Relaxed point defects in CaSnAlN3 (R3m)

Each is one defect in a periodic cell, named by the atoms that it adds and removes. Nearby atoms may have rearranged, and its site needn't be the most stable one. Unless it was free, the lattice is the bulk crystal's, which may come from another functional.

One N vacancy (Al9Ca9N26Sn9, charge -3), loosely relaxed in r2SCAN:
53
Lattice="-1.6186 -4.6726 8.1375 -3.2373 -3.7381 -8.1375 4.8559 -8.4107 0" pbc="T T T"
Ca 1.636 -10.317 -6.414
Ca -0.034 -7.468 -6.406
Ca -1.604 -4.686 -6.359
N 1.453 -8.508 -5.103
N -0.014 -11.21 -4.966
N -1.671 -8.427 -4.957
N -3.237 -5.609 -4.889
N -1.621 -2.814 -4.89
Sn 1.631 -12.158 -3.669
Sn 0.007 -9.36 -3.702
Sn -1.612 -6.547 -3.649
N 0.039 -12.944 -2.552
N 1.518 -10.385 -2.553
N -1.61 -10.287 -2.59
N -0.063 -7.522 -2.566
N -1.605 -4.683 -2.552
N -3.115 -7.518 -2.539
Al 3.367 -7.556 -0.961
Al -1.605 -10.29 -0.751
Al 0.003 -7.488 -0.75
Al 0.003 -13.072 -0.73
Al 1.608 -10.292 -0.73
Al -3.196 -7.501 -0.72
Al -1.624 -4.672 -0.722
Al 1.628 -4.674 -0.75
Al 0.039 -1.898 -0.718
N 1.637 -8.398 -0.101
N -0.017 -11.208 0.014
N -4.772 -8.462 0.001
N -1.607 -8.417 0.001
N -3.232 -5.61 -0.022
N -0.006 -5.608 -0.022
N -1.617 -2.812 -0.02
N 1.626 -2.818 0.003
Ca -0.029 -9.324 1.729
Ca 3.273 -9.345 1.723
Ca 1.65 -6.564 1.676
Ca -1.659 -6.503 1.819
Ca -0.059 -3.729 1.821
Ca 1.567 -12.122 1.912
N 1.614 -10.092 3.032
N -1.616 -10.286 3.243
N -0.018 -7.431 3.182
N -1.665 -4.655 3.316
Sn 1.633 -8.414 4.436
Sn -1.615 -8.418 4.488
Sn 0 -5.611 4.497
Sn 0.08 -11.263 4.553
Sn 1.6 -13.915 4.843
Sn 3.138 -11.251 4.838
N 0.007 -9.271 5.573
N -1.525 -6.631 5.599
N 1.614 -10.309 8.033

One N vacancy (Al9Ca9N26Sn9, charge -1), loosely relaxed in r2SCAN:
53
Lattice="-1.6186 -4.6726 8.1375 -3.2373 -3.7381 -8.1375 4.8559 -8.4107 0" pbc="T T T"
N 1.611 -12.147 -8.115
N 0.002 -9.348 -8.132
Ca 0.001 -7.496 -6.353
Ca -1.62 -4.671 -6.381
Ca 1.618 -10.232 -6.34
N -1.74 -8.309 -4.947
N -3.272 -5.559 -4.909
N -0.022 -5.597 -4.907
N -1.682 -2.801 -4.906
Sn 0.032 -9.405 -3.757
Sn 1.655 -12.17 -3.567
Sn -1.609 -6.569 -3.641
N -1.626 -10.278 -2.588
N -3.239 -7.477 -2.553
N 0.022 -7.531 -2.594
N -1.584 -4.692 -2.561
N 0.035 -13.117 -2.544
N 1.673 -10.29 -2.536
Al -1.608 -10.289 -0.757
Al -0.005 -13.087 -0.724
Al 1.621 -10.276 -0.718
Al -3.24 -7.479 -0.724
Al 0.01 -7.497 -0.747
Al 3.242 -7.481 -0.696
Al -1.599 -4.684 -0.733
Al 1.641 -4.672 -0.746
Al 0 -1.867 -0.722
N 0.001 -11.217 -0.023
N -1.62 -8.418 -0.023
N 1.62 -8.415 0.004
N -3.235 -5.614 -0.012
N 0.008 -5.615 -0.034
N -1.613 -2.807 -0.006
Ca 1.643 -12.169 1.699
Ca -1.65 -6.535 1.725
Ca -0.025 -3.729 1.725
Ca 3.188 -9.374 1.8
Ca 0.022 -9.335 1.789
Ca 1.623 -6.555 1.84
N 0.102 -12.992 3.197
N 1.586 -10.44 3.193
N -0.166 -7.415 3.19
N -1.621 -4.674 3.233
Sn 1.677 -8.416 4.369
Sn 1.629 -14.001 4.5
Sn 0.03 -11.231 4.493
Sn 3.225 -11.229 4.498
Sn -1.589 -8.408 4.499
Sn -0.007 -5.606 4.493
N 0.057 -9.338 5.544
N 1.637 -12.161 5.615
N -1.62 -6.542 5.587
N 0.002 -7.475 8.121

One N vacancy (Al9Ca9N26Sn9, charge -2, atomic moments summing to 0.6 μB), loosely relaxed in r2SCAN:
53
Lattice="-1.6186 -4.6726 8.1375 -3.2373 -3.7381 -8.1375 4.8559 -8.4107 0" pbc="T T T"
Ca 1.626 -10.294 -6.4
Ca -0.024 -7.471 -6.407
Ca -1.618 -4.678 -6.369
N -0.022 -11.208 -4.967
N -1.65 -8.423 -4.952
N 1.52 -8.449 -5.019
N -3.249 -5.609 -4.888
N -1.628 -2.802 -4.891
Sn 1.632 -12.158 -3.664
Sn -0.002 -9.361 -3.677
Sn -1.614 -6.547 -3.651
N 0.039 -12.937 -2.552
N 1.517 -10.382 -2.555
N -1.617 -10.284 -2.58
N -0.031 -7.508 -2.571
N -1.601 -4.684 -2.56
N -3.112 -7.519 -2.54
Al 3.332 -7.528 -0.95
Al 0.006 -13.068 -0.734
Al -1.608 -10.287 -0.742
Al 1.608 -10.294 -0.735
Al -3.2 -7.493 -0.723
Al 0.007 -7.483 -0.747
Al -1.619 -4.675 -0.729
Al 1.624 -4.678 -0.746
Al 0.029 -1.896 -0.723
N 1.64 -8.401 -0.09
N -0.014 -11.208 0.019
N -4.806 -8.442 -0.027
N -1.604 -8.416 0.006
N -3.233 -5.609 -0.021
N -0.004 -5.609 -0.021
N -1.618 -2.812 -0.02
N 1.625 -2.818 0.003
Ca 3.248 -9.352 1.742
Ca -0.019 -9.335 1.734
Ca 1.639 -6.557 1.687
Ca 1.599 -12.142 1.848
Ca -1.649 -6.516 1.807
Ca -0.044 -3.731 1.81
N 1.596 -10.191 3.13
N -1.62 -10.285 3.233
N -0.01 -7.453 3.188
N -1.647 -4.664 3.29
Sn 0.036 -11.243 4.513
Sn -1.616 -8.416 4.486
Sn 1.629 -8.41 4.464
Sn -0.001 -5.611 4.494
Sn 1.591 -13.945 4.771
Sn 3.168 -11.231 4.789
N 0.008 -9.31 5.568
N -1.533 -6.625 5.596
N 1.617 -10.306 8.047

One Sn vacancy (Al9Ca9N27Sn8, charge -4), loosely relaxed in r2SCAN:
53
Lattice="-1.6186 -4.6726 8.1375 -3.2373 -3.7381 -8.1375 4.8559 -8.4107 0" pbc="T T T"
Ca -0.016 -7.496 -6.366
Ca 1.612 -10.337 -6.248
Ca -1.677 -4.638 -6.233
N -0.149 -11.129 -5.01
N -3.251 -5.784 -5.032
N -1.633 -8.405 -4.91
Sn 0.042 -9.437 -3.629
Sn -1.665 -6.481 -3.649
N -0.004 -7.497 -2.598
N -1.485 -4.748 -2.551
N -0.119 -13.165 -2.514
N -1.624 -10.275 -2.535
N 1.631 -10.135 -2.513
N -3.226 -7.501 -2.541
Al 0.013 -7.483 -0.765
Al -1.627 -4.668 -0.792
Al 1.632 -4.679 -0.765
Al 0.006 -13.094 -0.749
Al -1.62 -10.278 -0.709
Al 1.633 -10.276 -0.747
Al -3.234 -7.478 -0.713
Al 3.241 -7.476 -0.726
Al 0.003 -1.868 -0.711
N -0.005 -11.212 0.006
N -4.852 -8.411 0.002
N -1.613 -8.409 -0.019
N 1.615 -8.391 0.016
N -3.231 -5.611 -0.016
N 0.019 -5.618 -0.038
N 3.218 -5.613 0.016
N -1.612 -2.807 -0.016
Ca -1.569 -6.506 1.723
Ca 1.576 -6.517 1.729
Ca -0.006 -3.799 1.722
Ca 1.635 -12.158 1.767
Ca 0.01 -9.322 1.772
Ca 3.285 -9.309 1.89
N -3.092 -7.378 3.104
N -0.005 -13.061 3.188
N -1.608 -10.287 3.173
N 1.596 -10.289 3.187
N -0.013 -7.469 3.225
N -1.621 -4.673 3.225
Sn 1.595 -14.099 4.508
Sn 0.011 -11.219 4.506
Sn 3.296 -11.151 4.509
Sn -1.694 -8.399 4.487
Sn 1.719 -8.4 4.508
Sn 0.008 -5.613 4.484
N 0.017 -9.329 5.54
N 1.643 -12.161 5.566
N -1.592 -6.538 5.599
N 0.001 -7.482 8.119

One Sn vacancy (Al9Ca9N27Sn8, charge -3, atomic moments summing to 0.7 μB), loosely relaxed in r2SCAN:
53
Lattice="-1.6186 -4.6726 8.1375 -3.2373 -3.7381 -8.1375 4.8559 -8.4107 0" pbc="T T T"
Ca -0.011 -7.488 -6.373
Ca 1.615 -10.342 -6.249
Ca -1.678 -4.637 -6.248
N -0.14 -11.134 -4.997
N -3.242 -5.769 -5.004
N -1.627 -8.415 -4.918
Sn 0.035 -9.425 -3.653
Sn -1.667 -6.523 -3.691
N -0.005 -7.48 -2.59
N -0.119 -13.166 -2.51
N -1.619 -10.276 -2.546
N 1.632 -10.131 -2.51
N -3.224 -7.492 -2.547
N -1.467 -4.758 -2.538
Al 0.008 -7.487 -0.755
Al 1.633 -4.675 -0.758
Al 0 -13.095 -0.732
Al -1.619 -10.278 -0.718
Al 1.63 -10.276 -0.727
Al -3.235 -7.481 -0.717
Al 3.243 -7.477 -0.722
Al -1.635 -4.664 -0.743
Al 0.006 -1.866 -0.716
N -0.001 -11.213 0.006
N -4.851 -8.413 -0.001
N -1.615 -8.411 -0.021
N 1.613 -8.396 0.012
N -3.234 -5.609 -0.017
N 0.005 -5.611 -0.047
N 3.219 -5.61 0.016
N -1.616 -2.806 -0.018
Ca -1.581 -6.516 1.728
Ca 1.585 -6.523 1.722
Ca -0.003 -3.783 1.727
Ca 1.631 -12.156 1.776
Ca 0.005 -9.328 1.767
Ca 3.291 -9.309 1.892
N -3.102 -7.391 3.135
N -0.008 -13.065 3.191
N -1.619 -10.282 3.192
N 1.596 -10.285 3.189
N -0.001 -7.467 3.22
N -1.619 -4.672 3.225
Sn -1.656 -8.378 4.448
Sn 1.602 -14.079 4.493
Sn 0.018 -11.222 4.499
Sn 3.283 -11.16 4.5
Sn 1.71 -8.405 4.494
Sn 0.007 -5.611 4.483
N -0.001 -9.337 5.547
N 1.639 -12.162 5.572
N -1.599 -6.542 5.591
N 0.003 -7.48 8.116

One interstitial N atom (Al9Ca9N28Sn9, charge +1), loosely relaxed in r2SCAN:
55
Lattice="-1.6186 -4.6726 8.1375 -3.2373 -3.7381 -8.1375 4.8559 -8.4107 0" pbc="T T T"
Ca 1.679 -10.231 -6.373
Ca 0.059 -7.437 -6.369
N -2.998 -5.589 -5.095
N 0.068 -11.224 -4.883
N -1.595 -8.352 -4.895
Sn 0.045 -9.307 -3.632
Sn -1.516 -6.543 -3.567
Sn 1.678 -12.042 -3.546
N -1.566 -10.252 -2.581
N -1.589 -4.658 -2.559
N 0.072 -13.02 -2.513
N 1.661 -10.216 -2.534
N 0.065 -7.464 -2.537
N -3.178 -7.441 -2.539
Al 0.079 -13.023 -0.662
Al -1.561 -10.267 -0.748
Al 1.661 -10.257 -0.706
Al 0.058 -7.451 -0.708
Al 3.257 -7.451 -0.658
Al -3.17 -7.443 -0.706
Al -1.587 -4.651 -0.725
Al 1.689 -4.654 -0.736
Al 0.053 -1.845 -0.736
N -1.563 -13.987 0.007
N -3.174 -11.193 -0.029
N 0.052 -11.175 0.005
N -4.807 -8.372 -0.015
N -1.564 -8.385 -0.023
N 1.653 -8.383 0.027
N -3.182 -5.578 0.009
N 0.051 -5.596 -0.021
N -1.57 -2.777 -0.048
Ca 3.235 -9.267 1.65
Ca 0.076 -3.803 1.594
Ca -3.112 -9.282 1.655
Ca -1.576 -6.536 1.738
Ca 1.781 -12.047 1.85
Ca 0.023 -9.316 1.754
Ca 1.668 -6.513 1.789
N -0.919 -2.427 3.09
N 0.052 -13.047 3.242
N -1.618 -10.251 3.248
N -3.226 -7.485 3.244
N 0.032 -7.444 3.223
N -1.576 -4.759 3.243
N 1.544 -10.192 3.278
Sn 1.66 -14.006 4.502
Sn 0.012 -11.175 4.489
Sn -1.572 -8.383 4.506
Sn 1.639 -8.385 4.488
Sn 0.033 -5.588 4.484
Sn 3.159 -11.225 4.901
N 0.036 -9.323 5.585
N -1.577 -6.516 5.576
N 1.558 -12.182 5.657

One interstitial N atom (Al9Ca9N28Sn9, charge +3), loosely relaxed in r2SCAN:
55
Lattice="-1.6186 -4.6726 8.1375 -3.2373 -3.7381 -8.1375 4.8559 -8.4107 0" pbc="T T T"
Ca 0.013 -7.456 -6.462
Ca 1.636 -10.265 -6.434
Ca -1.595 -4.653 -6.388
N -1.636 -8.421 -4.999
N -3.264 -5.635 -5.008
N 1.63 -8.467 -4.863
N 0.058 -11.167 -4.833
N -1.652 -2.781 -4.84
Sn -0.101 -9.299 -3.787
Sn -1.612 -6.632 -3.775
Sn 1.65 -12.284 -3.705
N -1.573 -4.878 -2.744
N 0.028 -13.097 -2.591
N -1.569 -10.275 -2.577
N 0.034 -7.558 -2.596
N -3.228 -7.504 -2.618
N 2.106 -10.938 -1.945
N 2.874 -11.526 -1.043
Al -1.64 -5.021 -0.956
Al 0.006 -13.049 -0.766
Al -3.242 -7.465 -0.776
Al -0.033 -7.433 -0.76
Al 3.244 -7.404 -0.758
Al 1.613 -4.633 -0.766
Al 0.174 -1.67 -0.768
Al -1.628 -10.218 -0.74
Al 1.37 -9.966 -0.548
N -3.242 -5.602 -0.062
N -0.039 -5.574 -0.08
N 0.01 -16.74 -0.021
N -1.615 -13.966 -0.042
N -0.036 -11.131 0.006
N -1.636 -8.365 -0.038
N 1.563 -8.236 -0.002
N 3.146 -10.828 0.079
Ca 1.596 -12.125 1.747
Ca -1.623 -6.542 1.726
Ca 1.599 -6.523 1.702
Ca -0.021 -3.726 1.664
Ca -0.038 -9.297 1.84
Ca 3.237 -9.241 1.796
N -1.602 -10.318 3.172
N 1.622 -10.275 3.215
N -0.001 -7.446 3.241
N -1.616 -4.664 3.168
Sn 1.737 -13.978 4.397
Sn 0.008 -11.229 4.498
Sn 3.249 -11.221 4.468
Sn -1.602 -8.448 4.497
Sn 1.637 -8.421 4.525
Sn 0.002 -5.629 4.476
N 1.62 -12.194 5.551
N 0.014 -9.357 5.551
N -1.615 -6.551 5.569
N -0.012 -7.422 8.095

One interstitial N atom (Al9Ca9N28Sn9, charge -1), loosely relaxed in r2SCAN:
55
Lattice="-1.6186 -4.6726 8.1375 -3.2373 -3.7381 -8.1375 4.8559 -8.4107 0" pbc="T T T"
N -1.592 -6.581 -8.127
Ca 1.611 -10.459 -6.54
Ca 0.012 -7.528 -6.41
Ca -1.517 -4.732 -6.283
N -0.011 -11.22 -4.88
N 1.606 -8.469 -4.945
N -1.629 -8.422 -4.92
N -3.231 -5.61 -4.894
Sn 0.014 -9.356 -3.65
Sn 1.628 -12.141 -3.624
Sn -1.603 -6.543 -3.65
N 0.006 -13.088 -2.567
N -3.206 -7.454 -2.577
N 0.004 -7.476 -2.577
N -1.601 -4.672 -2.56
N -1.61 -10.274 -2.549
N 1.631 -10.278 -2.545
Al -3.022 -7.435 -0.757
Al 2.968 -7.359 -0.813
Al 0.002 -13.082 -0.736
Al -1.612 -10.277 -0.711
Al 1.642 -10.248 -0.71
Al -0.015 -7.467 -0.735
Al -1.605 -4.645 -0.721
Al 1.609 -4.63 -0.722
Al 0.025 -1.794 -0.662
N 0.012 -11.227 -0.001
N -1.513 -8.401 -0.014
N 1.478 -8.384 -0.033
N 4.084 -8.421 0.041
N -3.216 -5.587 -0.039
N -0.012 -5.593 -0.018
N -1.611 -2.836 0.021
N -4.18 -8.542 0.106
Ca 1.602 -12.18 1.743
Ca 0.012 -9.336 1.72
Ca 1.642 -6.569 1.747
Ca 0.005 -3.739 1.737
Ca 3.212 -9.409 1.826
Ca -1.627 -6.549 1.766
N -1.58 -10.305 3.245
N 1.582 -10.285 3.228
N -0.01 -7.464 3.238
N -1.623 -4.666 3.237
N -3.228 -7.476 3.263
Sn 1.612 -14.019 4.5
Sn -0.018 -11.203 4.453
Sn 3.238 -11.218 4.512
Sn -1.605 -8.382 4.543
Sn 1.618 -8.406 4.514
Sn 0.008 -5.598 4.519
N 1.573 -12.117 5.515
N 0.002 -9.339 5.579
N -1.61 -6.504 5.618
N 1.568 -10.224 8.084

One interstitial N atom (Al9Ca9N28Sn9, charge -3), loosely relaxed in r2SCAN:
55
Lattice="-1.6186 -4.6726 8.1375 -3.2373 -3.7381 -8.1375 4.8559 -8.4107 0" pbc="T T T"
Ca 1.613 -10.272 -6.416
Ca 0.013 -7.471 -6.404
Ca -1.59 -4.655 -6.349
N -3.268 -5.623 -4.975
N -0.008 -11.197 -4.9
N -1.62 -8.41 -4.912
N 1.605 -8.412 -4.9
N -1.676 -2.771 -4.896
N 0.011 -5.614 -4.849
Sn 1.617 -12.143 -3.675
Sn -1.623 -6.553 -3.682
Sn 0 -9.343 -3.61
N 0.016 -13.088 -2.587
N -3.231 -7.476 -2.585
N -1.763 -4.763 -2.609
N -1.618 -10.279 -2.531
N 1.625 -10.278 -2.542
N 0.003 -7.474 -2.532
N 0.018 -3.743 -1.016
Al 0.012 -13.082 -0.748
Al -1.589 -10.258 -0.673
Al 1.582 -10.253 -0.691
Al -3.23 -7.479 -0.74
Al -0.004 -7.511 -0.675
Al 3.243 -7.478 -0.746
Al -1.529 -4.63 -0.745
Al 1.556 -4.627 -0.73
Al -0.015 -1.96 -0.743
N -1.596 -14.027 -0.014
N 1.61 -14.023 -0.021
N -0.001 -11.216 -0.03
N -1.627 -8.405 -0.023
N 1.618 -8.402 -0.027
N 2.999 -11.063 0.193
N -0.007 -5.893 0.247
N -2.985 -11.069 0.254
Ca 0.002 -3.734 1.562
Ca 1.612 -12.135 1.704
Ca 3.226 -9.336 1.709
Ca 1.618 -6.548 1.732
Ca -0.032 -9.325 1.818
Ca -1.621 -6.572 1.792
N 1.62 -10.28 3.191
N -1.619 -4.637 3.16
N 0.009 -7.482 3.29
Sn 3.246 -11.218 4.449
Sn 1.616 -14.013 4.46
Sn 0.01 -11.227 4.487
Sn 1.637 -8.409 4.487
Sn 0.008 -5.594 4.457
Sn -1.593 -8.421 4.905
N -1.614 -6.364 5.531
N 1.633 -12.155 5.552
N 0.181 -9.445 5.561
N 3.237 -13.064 8.117

One interstitial N atom (Al9Ca9N28Sn9, charge +2, atomic moments summing to 0.7 μB), loosely relaxed in r2SCAN:
55
Lattice="-1.6186 -4.6726 8.1375 -3.2373 -3.7381 -8.1375 4.8559 -8.4107 0" pbc="T T T"
Ca 1.676 -10.244 -6.372
Ca 0.05 -7.437 -6.378
N -2.912 -5.527 -5.096
N 0.066 -11.233 -4.88
N -1.604 -8.334 -4.893
Sn 0.032 -9.316 -3.632
Sn 1.658 -12.003 -3.504
Sn -1.466 -6.58 -3.514
N -1.569 -10.256 -2.574
N -3.191 -7.423 -2.561
N -1.606 -4.667 -2.58
N 0.068 -13.058 -2.538
N 1.651 -10.199 -2.517
N 0.086 -7.488 -2.509
Al 0.064 -13.043 -0.68
Al -1.555 -10.27 -0.744
Al 1.647 -10.257 -0.695
Al 0.056 -7.459 -0.682
Al -3.183 -7.43 -0.717
Al 3.251 -7.445 -0.663
Al -1.6 -4.659 -0.733
Al 1.69 -4.662 -0.743
Al 0.045 -1.848 -0.743
N -1.571 -13.993 0.004
N -3.187 -11.191 -0.023
N 0.048 -11.186 0.007
N -4.812 -8.382 -0.008
N -1.566 -8.378 -0.024
N 1.645 -8.383 0.049
N -3.188 -5.579 0.011
N 0.041 -5.597 -0.023
N -1.579 -2.784 -0.036
Ca -3.062 -9.249 1.612
Ca 3.189 -9.235 1.617
Ca 0.08 -3.844 1.565
Ca 1.718 -12.088 1.811
Ca 0.035 -9.325 1.781
Ca -1.584 -6.512 1.765
Ca 1.665 -6.507 1.798
N -0.752 -2.315 3.036
N 0.029 -7.442 3.22
N 0.033 -13.058 3.251
N -1.619 -10.259 3.258
N 1.609 -10.243 3.303
N -3.228 -7.484 3.255
N -1.585 -4.676 3.279
Sn 1.645 -14.007 4.513
Sn 0.01 -11.191 4.501
Sn -1.569 -8.389 4.501
Sn 1.645 -8.385 4.501
Sn 0.042 -5.586 4.497
Sn 3.114 -11.267 4.811
N 0.039 -9.33 5.576
N -1.581 -6.519 5.565
N 1.536 -12.197 5.664

One interstitial N atom (Al9Ca9N28Sn9, charge -2, atomic moments summing to 0.7 μB), loosely relaxed in r2SCAN:
55
Lattice="-1.6186 -4.6726 8.1375 -3.2373 -3.7381 -8.1375 4.8559 -8.4107 0" pbc="T T T"
Ca 1.638 -10.287 -6.401
Ca -0.002 -7.487 -6.434
Ca -1.582 -4.677 -6.377
N 0.005 -11.191 -4.883
N -1.626 -8.407 -4.937
N 1.603 -8.424 -4.89
N -3.262 -5.601 -4.949
Sn -1.617 -6.575 -3.704
Sn 1.621 -12.162 -3.641
Sn 0.03 -9.354 -3.627
N 0.005 -13.093 -2.563
N -1.596 -10.269 -2.559
N -3.224 -7.48 -2.586
N 0.006 -7.493 -2.557
N -1.68 -4.783 -2.635
N 1.663 -10.301 -2.533
Al -1.543 -4.832 -0.783
Al 0.169 -1.851 -0.78
Al 0.005 -13.098 -0.727
Al -1.542 -10.266 -0.71
Al 1.608 -10.269 -0.686
Al -3.204 -7.491 -0.745
Al 0.03 -7.548 -0.709
Al 3.256 -7.468 -0.722
Al 1.381 -4.534 -0.689
N -0.284 -3.574 -0.728
N -1.572 -14.04 0.023
N 0.01 -11.225 -0.029
N -4.812 -8.408 -0.03
N -1.597 -8.422 -0.031
N 1.635 -8.412 -0.026
N -3.214 -5.64 -0.032
N -2.993 -11.078 0.132
N 0.011 -5.883 0.129
N 2.956 -11.041 0.328
Ca -0.078 -3.69 1.622
Ca 1.631 -6.531 1.705
Ca 1.579 -12.156 1.75
Ca 0.014 -9.35 1.775
Ca 3.228 -9.299 1.753
Ca -1.593 -6.567 1.758
N -1.598 -10.283 3.241
N -3.244 -7.469 3.248
N 0.014 -7.49 3.242
N -1.637 -4.656 3.184
N 1.597 -10.265 3.262
Sn 0.029 -5.587 4.435
Sn 1.631 -14.003 4.496
Sn -0.003 -11.207 4.524
Sn 3.242 -11.218 4.471
Sn 1.61 -8.409 4.526
Sn -1.638 -8.396 4.621
N -1.554 -6.427 5.505
N 1.631 -12.142 5.579
N 0.01 -9.349 5.616

One interstitial Ca atom (Al9Ca10N27Sn9, charge +2), loosely relaxed in r2SCAN:
55
Lattice="-1.6186 -4.6726 8.1375 -3.2373 -3.7381 -8.1375 4.8559 -8.4107 0" pbc="T T T"
Ca -1.587 -4.689 -6.376
Ca 0.065 -7.473 -6.342
N -3.273 -5.63 -4.966
N -1.597 -8.431 -4.873
N 0.026 -11.176 -4.849
Sn 1.65 -12.043 -3.828
Sn -1.5 -6.606 -3.809
Sn 0.056 -9.336 -3.57
N -1.76 -4.776 -2.804
N 1.688 -10.304 -2.555
N 0.032 -7.446 -2.55
N 0.147 -13.127 -2.481
N -1.585 -10.281 -2.531
N -3.18 -7.352 -2.484
Al -3.137 -5.558 -1.9
Ca -0.847 -4.256 -0.967
Al -1.587 -10.284 -0.692
Al 1.711 -10.217 -0.709
Al 0.121 -7.468 -0.702
Al 3.302 -7.461 -0.714
Al 0.027 -1.721 -0.652
Al -0.097 -12.984 -0.63
Al -3.185 -7.637 -0.63
Al 1.788 -4.746 -0.646
N 1.555 -14.068 -0.072
N -1.532 -14.011 0.047
N -3.219 -11.226 0.012
N 0.024 -11.189 0.024
N -4.794 -8.367 0.041
N -1.569 -8.436 0.02
N 1.689 -8.39 -0.024
N 3.272 -10.905 0.161
N 0.313 -5.764 0.165
Ca -1.522 -6.489 1.639
Ca 0.061 -14.903 1.727
Ca 1.71 -12.12 1.67
Ca 0.063 -9.33 1.71
Ca 3.251 -9.263 1.761
Ca 1.708 -6.562 1.799
Ca 0.054 -3.74 1.756
N 0.053 -13.059 3.249
N -1.555 -10.259 3.195
N 0.036 -7.466 3.245
N -3.171 -7.431 3.17
N 1.627 -10.237 3.28
N -1.573 -4.696 3.256
Sn 3.199 -11.249 4.365
Sn -1.56 -8.386 4.354
Sn 1.658 -13.999 4.517
Sn 0.05 -11.215 4.533
Sn 1.631 -8.401 4.533
Sn 0.028 -5.627 4.514
N 1.693 -12.13 5.591
N -0.023 -9.345 5.637
N -1.609 -6.586 5.627

One interstitial Al atom (Al10Ca9N27Sn9, charge +3), loosely relaxed in r2SCAN:
55
Lattice="-1.6186 -4.6726 8.1375 -3.2373 -3.7381 -8.1375 4.8559 -8.4107 0" pbc="T T T"
Ca 1.619 -10.26 -6.403
Ca 0.026 -7.445 -6.365
Ca -1.625 -4.649 -6.427
N -0.008 -11.189 -4.913
N -1.617 -8.404 -4.916
N 1.596 -8.405 -4.884
N -3.249 -5.573 -4.911
N -0.011 -5.587 -4.851
Sn -1.715 -6.575 -3.785
Sn 1.598 -12.119 -3.664
Sn 0.003 -9.349 -3.649
N 0.012 -13.065 -2.556
N -1.611 -10.264 -2.559
N 1.626 -10.27 -2.558
N -3.21 -7.455 -2.567
N 0.013 -7.352 -2.482
N -1.522 -4.706 -2.491
Al -0.002 -5.585 -1.934
Al 0.005 -13.058 -0.715
Al -1.6 -10.266 -0.719
Al 1.615 -10.265 -0.717
Al -3.233 -7.465 -0.735
Al 3.256 -7.469 -0.729
Al -1.838 -4.529 -0.665
Al 1.84 -4.538 -0.654
Al 0.009 -1.848 -0.738
Al 0.009 -7.693 -0.647
N 0.004 -5.602 -0.083
N -1.581 -13.993 0.014
N 1.589 -13.991 0.011
N -3.208 -11.177 0.012
N 0.004 -11.197 -0.002
N 3.217 -11.175 0.009
N -4.847 -8.397 -0.02
N -1.62 -8.425 0.016
N 1.632 -8.427 0.015
Ca 3.237 -9.324 1.736
Ca -1.628 -6.504 1.72
Ca 1.631 -6.528 1.736
Ca -0.021 -3.723 1.717
Ca 1.613 -12.126 1.786
Ca 0.003 -9.355 1.775
N -3.261 -7.458 3.228
N 0.011 -7.453 3.222
N -1.623 -4.655 3.23
N 1.618 -10.238 3.256
Sn 0.104 -11.256 4.395
Sn -1.622 -8.285 4.35
Sn 1.631 -14.003 4.529
Sn 3.25 -11.204 4.529
Sn 1.644 -8.38 4.484
Sn 0 -5.585 4.516
N 1.627 -12.133 5.578
N -1.605 -6.546 5.568
N -0.084 -9.386 5.653

One interstitial Sn atom (Al9Ca9N27Sn10, charge +4), loosely relaxed in r2SCAN:
55
Lattice="-1.6186 -4.6726 8.1375 -3.2373 -3.7381 -8.1375 4.8559 -8.4107 0" pbc="T T T"
Ca -1.628 -4.649 -6.454
Ca 1.638 -10.249 -6.416
Ca 0.041 -7.437 -6.329
N 0.002 -11.199 -4.919
N -1.61 -8.416 -4.928
N 1.595 -8.399 -4.86
N -3.264 -5.58 -4.945
N -0.026 -5.576 -4.786
Sn -1.747 -6.597 -3.864
Sn 1.562 -12.092 -3.76
Sn 0.003 -9.357 -3.658
N 0.026 -13.057 -2.563
N -1.609 -10.265 -2.572
N 1.625 -10.284 -2.56
N -3.19 -7.447 -2.583
N -1.692 -4.606 -2.546
N 0.026 -7.417 -2.442
Sn -0.136 -5.508 -1.746
Al -3.219 -7.478 -0.754
Al -2.285 -4.266 -0.841
Al 0.026 -1.853 -0.752
Al -0.047 -13.075 -0.721
Al -1.597 -10.273 -0.73
Al 1.607 -10.213 -0.718
Al 3.292 -7.487 -0.718
Al 0.08 -7.797 -0.596
Al 1.95 -4.549 -0.6
N -1.521 -14.018 0.038
N 1.562 -13.988 -0.016
N -3.189 -11.189 0.02
N 0.015 -11.204 -0.009
N 3.203 -11.151 -0.012
N 1.688 -8.467 0.043
N -4.819 -8.41 -0.033
N -1.597 -8.438 0.02
N 0.255 -5.735 0.182
Ca 3.241 -9.348 1.722
Ca -1.602 -6.47 1.661
Ca -0.037 -3.76 1.661
Ca 1.617 -12.128 1.829
Ca 0.004 -9.375 1.811
Ca 1.69 -6.562 1.772
N 0.023 -7.456 3.209
N -3.259 -7.441 3.186
N -1.622 -4.656 3.24
N 1.614 -10.238 3.278
Sn -1.625 -8.242 4.277
Sn 0.108 -11.257 4.435
Sn 1.632 -14.005 4.528
Sn 3.247 -11.208 4.528
Sn 1.644 -8.378 4.48
Sn -0.002 -5.586 4.499
N 1.636 -12.141 5.595
N -1.602 -6.563 5.556
N -0.024 -9.364 5.693
